Relaxed structures from a DFT study of Ti on B's site in BAs (F-43m)

They can include metastable forms, forms that only their symmetry keeps from distorting, and reference structures, such as a clean host or a free molecule. Many lattices were held, and may come from another functional. Learned potentials proposed many of the starting structures, and made any amorphous part.

A supercell with the defect (108 As, 107 B and 1 Ti atoms, charge +1), relaxed in r2SCAN:
216
Lattice="0 14.3535 0 -14.3535 0 0 0 0 14.3535" pbc="T T T"
B -11.952 2.402 0.04
B -7.181 2.392 0.003
B -2.491 2.472 0.026
B -9.563 4.791 0.006
B -4.819 4.817 0.008
B -0.015 4.793 0.015
B -11.962 7.173 0.003
B -7.171 7.183 0.004
B -2.397 7.181 0.003
B -9.537 9.535 0.008
B -11.881 11.863 0.026
B -7.172 11.957 0.003
B -9.561 14.338 0.015
As -1.077 13.277 1.077
As -8.369 1.193 1.204
As -3.607 1.202 1.203
As -10.749 3.605 1.216
As -5.99 3.594 1.2
As -1.209 3.602 1.209
As -13.161 5.985 1.204
As -8.367 5.987 1.202
As -3.596 5.991 1.2
As -10.759 8.363 1.2
As -5.971 8.382 1.195
As -1.196 8.374 1.196
As -13.152 10.747 1.203
As -8.362 10.757 1.2
As -3.562 10.792 1.184
As -10.751 13.145 1.209
As -5.98 13.158 1.196
As -13.024 1.33 1.501
B -2.35 0.018 2.35
B -14.336 12.004 2.35
B -9.559 2.389 2.405
B -4.795 2.399 2.398
B -11.964 4.794 2.405
B -7.177 4.789 2.398
B -2.401 4.796 2.401
B -9.564 7.176 2.398
B -4.782 7.188 2.395
B -0.003 7.181 2.397
B -11.955 9.559 2.398
B -7.166 9.571 2.395
B -2.383 9.584 2.384
B -9.557 11.952 2.401
B -4.769 11.97 2.384
B -7.172 14.351 2.397
B -0.026 2.472 2.491
B -11.881 14.327 2.491
As -10.713 1.194 3.647
As -5.982 1.197 3.592
As -1.203 1.202 3.607
As -13.159 3.641 3.647
As -8.37 3.594 3.597
As -3.593 3.591 3.593
As -10.76 5.984 3.597
As -5.979 5.986 3.59
As -1.2 5.991 3.596
As -13.156 8.371 3.592
As -8.367 8.374 3.59
As -3.584 8.387 3.584
As -10.762 10.761 3.593
As -5.967 10.77 3.584
As -1.184 10.792 3.562
As -13.152 13.15 3.607
As -8.363 13.153 3.596
As -3.562 13.17 3.562
B -14.35 0.004 4.791
B -4.772 0.003 4.772
B -11.958 2.396 4.802
B -7.176 2.393 4.791
B -2.398 2.399 4.795
B -9.568 4.785 4.792
B -4.786 4.79 4.786
B -0.008 4.817 4.819
B -11.96 7.178 4.791
B -7.175 7.179 4.786
B -2.395 7.188 4.782
B -14.351 9.582 4.772
B -9.564 9.567 4.786
B -4.781 9.573 4.781
B -11.955 11.955 4.795
B -7.166 11.958 4.782
B -2.383 11.97 4.769
B -9.537 14.345 4.819
As -13.158 1.196 5.989
As -8.361 1.196 5.998
As -3.592 1.197 5.982
As -10.762 3.591 5.992
As -5.982 3.592 5.982
As -1.201 3.594 5.99
As -13.158 5.992 5.998
As -8.371 5.982 5.983
As -3.59 5.986 5.979
As -10.762 8.372 5.982
As -5.979 8.375 5.979
As -1.195 8.382 5.971
As -13.156 10.761 5.982
As -8.367 10.764 5.979
As -3.584 10.77 5.967
As -10.759 13.153 5.99
As -5.971 13.158 5.971
As -1.196 13.158 5.98
B -9.57 2.392 7.185
B -4.79 2.393 7.176
B -0.004 2.392 7.181
B -11.962 4.784 7.185
B -7.178 4.785 7.179
B -2.398 4.789 7.178
B -9.568 7.175 7.179
B -4.786 7.179 7.175
B -0.004 7.182 7.171
B -11.96 9.563 7.176
B -7.175 9.567 7.175
B -2.395 9.571 7.166
B -9.564 11.955 7.178
B -4.782 11.958 7.165
B -0.002 11.957 7.172
B -7.171 14.35 7.171
B -11.962 14.35 7.181
B -2.397 14.351 7.172
As -10.769 1.19 8.378
As -5.998 1.196 8.361
As -1.204 1.193 8.369
As -13.164 3.585 8.378
As -8.376 3.589 8.376
As -3.597 3.594 8.37
As -10.765 5.978 8.376
As -5.983 5.982 8.371
As -1.202 5.987 8.367
As -13.158 8.356 8.361
As -8.371 8.37 8.371
As -3.59 8.374 8.367
As -10.76 10.756 8.37
As -5.979 10.764 8.367
As -1.2 10.757 8.362
As -13.161 13.149 8.369
As -8.367 13.152 8.367
As -3.597 13.153 8.362
B -0.008 9.535 9.537
B -4.819 14.345 9.537
B -11.963 2.39 9.578
B -7.185 2.392 9.57
B -2.405 2.389 9.56
B -9.571 4.782 9.571
B -4.792 4.785 9.568
B -0.006 4.791 9.563
B -11.962 7.168 9.57
B -7.178 7.175 9.569
B -2.398 7.176 9.564
B -9.568 9.562 9.568
B -4.786 9.567 9.564
B -11.964 11.949 9.56
B -7.177 11.955 9.564
B -2.401 11.952 9.557
B -9.563 14.348 9.563
B -0.015 14.338 9.56
As -3.647 1.194 10.713
As -1.216 3.605 10.749
As -13.159 10.707 10.713
As -10.749 13.137 10.749
As -13.179 1.174 10.761
As -8.378 1.19 10.769
As -10.769 3.584 10.769
As -5.992 3.591 10.762
As -13.164 5.975 10.769
As -8.376 5.978 10.765
As -3.597 5.984 10.76
As -10.762 8.361 10.762
As -5.982 8.372 10.762
As -1.201 8.363 10.759
As -8.37 10.756 10.76
As -3.593 10.761 10.762
As -1.209 13.145 10.751
As -5.99 13.153 10.759
B -0.026 11.863 11.881
B -2.491 14.327 11.881
B -9.578 2.39 11.963
B -4.802 2.396 11.958
B -0.04 2.402 11.952
B -11.963 4.776 11.963
B -7.185 4.784 11.962
B -2.405 4.794 11.964
B -9.57 7.168 11.962
B -4.79 7.178 11.96
B -0.004 7.173 11.962
B -11.958 9.551 11.958
B -7.176 9.563 11.96
B -2.398 9.559 11.955
B -9.559 11.949 11.964
B -4.795 11.955 11.955
B -11.952 14.313 11.952
B -7.181 14.35 11.962
As -1.501 1.33 13.024
As -13.024 12.853 13.024
As -10.762 1.174 13.179
As -5.989 1.196 13.157
As -13.179 3.592 13.179
As -8.378 3.585 13.164
As -3.647 3.641 13.159
As -10.769 5.975 13.164
As -5.998 5.992 13.158
As -1.204 5.985 13.161
As -13.158 8.364 13.157
As -8.361 8.356 13.158
As -3.592 8.371 13.156
As -10.713 10.707 13.159
As -1.203 10.747 13.152
As -5.982 10.761 13.156
As -8.369 13.149 13.161
As -3.607 13.15 13.152
Ti -13.817 0.537 13.816
B -2.35 12.004 14.336
B -4.791 0.003 14.35
B -14.35 9.562 14.35
B -4.772 9.582 14.351
